Relaxed surfaces of Ti5O2Os2 (P4/mmm)

Miller indices refer to the conventional cell with roughly a = 3.0 Å, c = 24.6 Å. A slab's termination, or an adsorbate's site, needn't be the most stable one. Unless it was free, the lattice is the bulk crystal's, which may come from another functional.

A (001) slab (8 O, 8 Os and 20 Ti atoms), relaxed in RPBE with the first 18 atoms held:
36
Lattice="4.3806 0 0 0 4.3806 0 0 0 37.2989" pbc="T T F"
O 2.19 0 6.019
O 0 2.19 6.019
Ti 0 0 6.43
Ti 2.19 2.19 6.43
Ti 2.19 0 8.191
Ti 0 2.19 8.191
Os 0 0 9.698
Os 2.19 2.19 9.698
Ti 2.19 0 11.268
Ti 0 2.19 11.268
Os 0 0 12.845
Os 2.19 2.19 12.845
Ti 2.19 0 14.339
Ti 0 2.19 14.339
Ti 0 0 16.367
O 2.19 0 16.367
O 0 2.19 16.367
Ti 2.19 2.19 16.367
Ti 2.19 0 18.395
Ti 0 2.19 18.395
Os 0 0 19.889
Os 2.19 2.19 19.889
Ti 2.19 0 21.46
Ti 0 2.19 21.46
Os 0 0 23.041
Os 2.19 2.19 23.041
Ti 2.19 0 24.537
Ti 0 2.19 24.537
Ti 0 0 26.603
O 2.19 0 26.555
O 0 2.19 26.555
Ti 2.19 2.19 26.603
Ti 2.19 0 28.536
Ti 0 2.19 28.536
O 0 0 28.889
O 2.19 2.19 28.889

A (001) slab with H added as an adsorbate (1 H, 16 O, 16 Os and 40 Ti atoms), relaxed in RPBE with the first 36 atoms held:
73
Lattice="4.3806 4.3806 0 -4.3806 4.3806 0 0 0 37.2989" pbc="T T F"
O 0 2.19 6.019
O -2.19 4.381 6.019
O 2.19 4.381 6.019
O 0 6.571 6.019
Ti 0 0 6.43
Ti -2.19 2.19 6.43
Ti 2.19 2.19 6.43
Ti 0 4.381 6.43
Ti 0 2.19 8.191
Ti -2.19 4.381 8.191
Ti 2.19 4.381 8.191
Ti 0 6.571 8.191
Os 0 0 9.698
Os -2.19 2.19 9.698
Os 2.19 2.19 9.698
Os 0 4.381 9.698
Ti 0 2.19 11.268
Ti -2.19 4.381 11.268
Ti 2.19 4.381 11.268
Ti 0 6.571 11.268
Os 0 0 12.845
Os -2.19 2.19 12.845
Os 2.19 2.19 12.845
Os 0 4.381 12.845
Ti 0 2.19 14.339
Ti -2.19 4.381 14.339
Ti 2.19 4.381 14.339
Ti 0 6.571 14.339
Ti 0 0 16.367
Ti -2.19 2.19 16.367
O 0 2.19 16.367
Ti 2.19 2.19 16.367
O -2.19 4.381 16.367
Ti 0 4.381 16.367
O 2.19 4.381 16.367
O 0 6.571 16.367
Ti 0 2.19 18.395
Ti -2.19 4.381 18.395
Ti 2.19 4.381 18.395
Ti 0 6.571 18.394
Os 0 0 19.891
Os -2.19 2.19 19.891
Os 2.19 2.19 19.891
Os 0 4.38 19.891
Ti 0 2.19 21.465
Ti -2.19 4.381 21.463
Ti 2.19 4.381 21.463
Ti 0 6.571 21.462
Os 0 0.003 23.042
Os -2.188 2.19 23.042
Os 2.188 2.19 23.042
Os 0 4.378 23.042
Ti -2.19 4.381 24.548
Ti 2.19 4.381 24.548
Ti 0 6.571 24.53
Ti 0 2.19 24.566
O 0 6.571 26.525
Ti 0 0.009 26.592
Ti -2.181 2.19 26.592
O 0 2.19 26.606
Ti 2.181 2.19 26.592
O -2.19 4.381 26.565
Ti 0 4.372 26.592
O 2.19 4.381 26.565
Ti 0 6.571 28.51
Ti -2.19 4.381 28.556
Ti 2.19 4.381 28.556
Ti 0 2.19 28.783
O 0 4.414 28.804
O -2.157 6.571 28.804
O 2.157 6.571 28.804
O 0 8.728 28.804
H 0 2.19 30.558

A (001) slab (16 O, 16 Os and 40 Ti atoms), relaxed in RPBE with the first 36 atoms held:
72
Lattice="4.3806 4.3806 0 -4.3806 4.3806 0 0 0 37.2989" pbc="T T F"
O 0 2.19 6.019
O -2.19 4.381 6.019
O 2.19 4.381 6.019
O 0 6.571 6.019
Ti 0 0 6.43
Ti -2.19 2.19 6.43
Ti 2.19 2.19 6.43
Ti 0 4.381 6.43
Ti 0 2.19 8.191
Ti -2.19 4.381 8.191
Ti 2.19 4.381 8.191
Ti 0 6.571 8.191
Os 0 0 9.698
Os -2.19 2.19 9.698
Os 2.19 2.19 9.698
Os 0 4.381 9.698
Ti 0 2.19 11.268
Ti -2.19 4.381 11.268
Ti 2.19 4.381 11.268
Ti 0 6.571 11.268
Os 0 0 12.845
Os -2.19 2.19 12.845
Os 2.19 2.19 12.845
Os 0 4.381 12.845
Ti 0 2.19 14.339
Ti -2.19 4.381 14.339
Ti 2.19 4.381 14.339
Ti 0 6.571 14.339
Ti 0 0 16.367
Ti -2.19 2.19 16.367
O 0 2.19 16.367
Ti 2.19 2.19 16.367
O -2.19 4.381 16.367
Ti 0 4.381 16.367
O 2.19 4.381 16.367
O 0 6.571 16.367
Ti 0 2.19 18.395
Ti -2.19 4.381 18.395
Ti 2.19 4.381 18.395
Ti 0 6.571 18.395
Os 0 0 19.892
Os -2.19 2.19 19.892
Os 2.19 2.19 19.892
Os 0 4.381 19.892
Ti 0 2.19 21.463
Ti -2.19 4.381 21.463
Ti 2.19 4.381 21.463
Ti 0 6.571 21.463
Os 0 0 23.043
Os -2.19 2.19 23.043
Os 2.19 2.19 23.043
Os 0 4.381 23.043
Ti 0 2.19 24.543
Ti -2.19 4.381 24.545
Ti 2.19 4.381 24.545
Ti 0 6.571 24.546
Ti 0 0 26.608
Ti -2.19 2.19 26.608
O 0 2.19 26.561
Ti 2.19 2.19 26.608
O -2.19 4.381 26.562
Ti 0 4.38 26.608
O 2.19 4.381 26.562
O 0 6.571 26.563
Ti 0 2.19 28.542
Ti -2.19 4.381 28.543
Ti 2.19 4.381 28.543
Ti 0 6.571 28.544
O 0 4.381 28.895
O -2.189 6.571 28.895
O 2.189 6.571 28.895
O 0 8.76 28.895
